Relaxed crystal structures

MgSc2O4 (Pnma), relaxed in r2SCAN:
{"group": "Pnma", "cell": {"a": 9.401, "b": 3.047, "c": 10.694}, "sites": [["Mg", "4c", 0.7417, 0.25, 0.6539], ["Sc", "4c", 0.4095, 0.25, 0.1034], ["Sc", "4c", 0.4364, 0.25, 0.6193], ["O", "4c", 0.1975, 0.25, 0.1881], ["O", "4c", 0.1263, 0.25, 0.4628], ["O", "4c", 0.5559, 0.25, 0.7786], ["O", "4c", 0.4091, 0.25, 0.4272]]}

Y2BeO4 (P21/c), relaxed in r2SCAN:
{"group": "P2_1/n", "cell": {"a": 5.371, "b": 6.47, "c": 8.965, "beta": 95.59}, "sites": [["Y", "4e", 0.2643, 0.3605, 0.5741], ["Y", "4e", 0.2874, 0.9942, 0.3125], ["Be", "4e", 0.2339, 0.7874, 0.5839], ["O", "4e", 0.2908, 0.0254, 0.5653], ["O", "4e", 0.0168, 0.7519, 0.6944], ["O", "4e", 0.503, 0.6612, 0.6326], ["O", "4e", 0.1506, 0.6679, 0.4187]]}

MgSc2O4 (Cmc21), relaxed in r2SCAN:
{"group": "Cmc2_1", "cell": {"a": 2.969, "b": 9.917, "c": 10.019}, "sites": [["Sc", "4a", 0, 0.3818, 0.238], ["Mg", "4a", 0, 0.127, 0.0723], ["Sc", "4a", 0, 0.1332, 0.4315], ["O", "4a", 0, 0.0271, 0.2521], ["O", "4a", 0, 0.2295, 0.6196], ["O", "4a", 0, 0.2221, 0.8801], ["O", "4a", 0, 0.4899, 0.0123]]}

CaSc2O4 (C2/m), relaxed in r2SCAN:
{"group": "C2/m", "cell": {"a": 10.351, "b": 3.117, "c": 11.714, "beta": 116.76}, "sites": [["Ca", "4i", 0.34, 0, 0.1557], ["Sc", "2a", 0, 0, 0], ["Sc", "2c", 0, 0, 0.5], ["Sc", "4i", 0.1881, 0, 0.3506], ["O", "4i", 0.0178, 0, 0.1907], ["O", "4i", 0.6527, 0, 0.0425], ["O", "4i", 0.8089, 0, 0.3299], ["O", "4i", 0.6065, 0, 0.4445]]}

CaSc2O4 (P-6), relaxed in r2SCAN:
{"group": "P-6", "cell": {"a": 9.534, "c": 3.166}, "sites": [["Ca", "1a", 0, 0, 0], ["Ca", "1e", "2/3", "1/3", 0], ["Ca", "1d", "1/3", "2/3", 0.5], ["Sc", "3j", 0.999, 0.3456, 0], ["Sc", "3k", -0.0003, 0.6541, 0.5], ["O", "3j", 0.13, 0.6059, 0], ["O", "3k", 0.875, 0.3965, 0.5], ["O", "3j", 0.3053, 0.1934, 0], ["O", "3k", 0.7262, 0.8237, 0.5]]}
